Computed properties of HfIrBi (F-43m)

This crystal was built from HfCoBi (F-43m; itself a constructed crystal) by replacing Co by Ir.

Method
Our DFT code relaxed the cell in r2SCAN, with our DFT code's soft PAW datasets, plane waves to 500 eV, Gaussian smearing of 0.02 eV. A copy was also relaxed with PBEsol (our DFT code), the machine-learned potential PET-OMat-S and LDA (GPAW).

Computing times, on virtual CPUs of a shared AMD EPYC server
Method | k-points | One run
r2SCAN (our DFT code) | 8×8×8 | 14 s on 1 CPU
PBEsol (our DFT code) | 8×8×8 | 17 s on 1 CPU
LDA (GPAW) | 8×8×8 | not given
r2SCAN+rVV10 (our DFT code) | 8×8×8 | 11 s on 1 CPU
sX-LDA (VASP) | 5×5×5 | not given
PET-OMat-S | n/a | under 1 s on 1 CPU
One run is the wall time to compute the 3-atom cell from scratch, at fixed geometry with those k-points, plus any analysis of its bands, orbitals and charges, which differs between methods.

Structure
The crystal is cubic (F-43m). Its primitive cell in POSCAR format:
HfIrBi
1.0
0 3.2088 3.2088
3.2088 0 3.2088
3.2088 3.2088 0
Ir Hf Bi
1 1 1
Direct
0.75 0.75 0.75
0 0 0
0.5 0.5 0.5

Properties
Property | r2SCAN | PBEsol | PET-OMat-S | LDA
Formation energy (eV/atom) | −0.702 | −0.587 | −0.583 | −0.626
Volume per atom (Å³) | 22.03 | 21.69 | 22.47 | 21.12
Bulk modulus (GPa) | n/a | 151 | 128 | 161
Shear modulus (GPa) | n/a | 60 | 54 | 63
Debye temperature from elasticity (K) | n/a | 240 | 230 | 245
Highest TO phonon at Γ (cm⁻¹) | 157 | 158 | 150 | 162

It has no band gap in r2SCAN.

Stability
At 0 K, r2SCAN finds no imaginary vibration at the zone centre.